Relaxed point defects in RuTe2Pt2Sb2As2 (Pbca)

Each is one defect in a periodic cell, named by the atoms that it adds and removes. Nearby atoms may have rearranged, and its site needn't be the most stable one. Unless it was free, the lattice is the bulk crystal's, which may come from another functional.

One Sb vacancy (As16Pt16Ru8Sb15Te16, net moment 1 μB), relaxed in r2SCAN+rVV10:
71
Lattice="6.312 -6.3125 0 0 12.625 0 0 0 18.8715" pbc="T T T"
Ru 3.133 3.171 -0.002
Ru 6.287 6.325 0.005
Te 5.471 -3.968 0.811
Te 3.999 -0.826 0.815
Te 5.462 2.353 0.762
Te 3.908 5.504 0.811
Sb 0.737 -0.729 2.448
Sb 2.354 2.491 2.447
Sb 2.375 8.68 2.428
Pt 3.203 -0.001 3.248
Pt 6.257 3.123 3.242
Pt 6.225 -3.221 3.273
Pt 3.241 6.282 3.275
As 3.903 -2.412 3.935
As 5.564 0.738 3.892
As 3.926 3.93 3.959
As 5.52 7.069 4.012
As 0.782 3.937 5.409
As 2.401 0.78 5.466
As 2.407 7.078 5.451
As 0.774 10.227 5.463
Pt 0.049 6.29 6.121
Pt 0.067 -0.034 6.177
Pt 3.115 3.15 6.177
Pt 3.115 9.448 6.164
Sb 5.588 -3.873 6.971
Sb 3.913 -0.733 6.976
Sb 5.568 2.415 6.973
Sb 3.91 5.586 6.994
Te 2.347 2.325 8.639
Te 0.829 5.479 8.624
Te 2.349 8.638 8.637
Te 0.835 -0.836 8.652
Ru 3.174 -0.007 9.434
Ru 0.013 3.15 9.428
Ru 3.167 6.306 9.432
Ru 0.012 9.456 9.435
Te 5.508 -5.496 10.219
Te 3.986 -2.34 10.219
Te 5.51 0.813 10.216
Te 3.984 3.973 10.218
Sb 2.422 0.724 11.873
Sb 0.753 3.882 11.874
Sb 2.417 7.037 11.873
Sb 0.754 10.192 11.874
Pt 3.207 -3.145 12.69
Pt 6.274 0.012 12.699
Pt 3.206 3.166 12.69
Pt 6.279 6.324 12.691
As 5.553 -3.928 13.394
As 3.927 -0.774 13.4
As 5.548 2.387 13.396
As 3.933 5.539 13.387
As 0.771 -0.762 14.917
As 2.39 2.387 14.918
As 0.78 5.538 14.919
As 2.395 8.707 14.912
Pt 3.11 0.012 15.63
Pt 0.046 3.176 15.621
Pt 3.118 6.33 15.605
Pt 0.05 9.496 15.624
Sb 3.904 -2.427 16.441
Sb 5.569 0.737 16.423
Sb 3.897 3.891 16.435
Sb 5.565 7.052 16.436
Te 2.33 7.166 18.05
Te 2.328 0.827 18.109
Te 0.8 4.002 18.115
Te 0.809 10.319 18.091
Ru 6.29 0.061 18.803
Ru 3.141 9.479 18.868
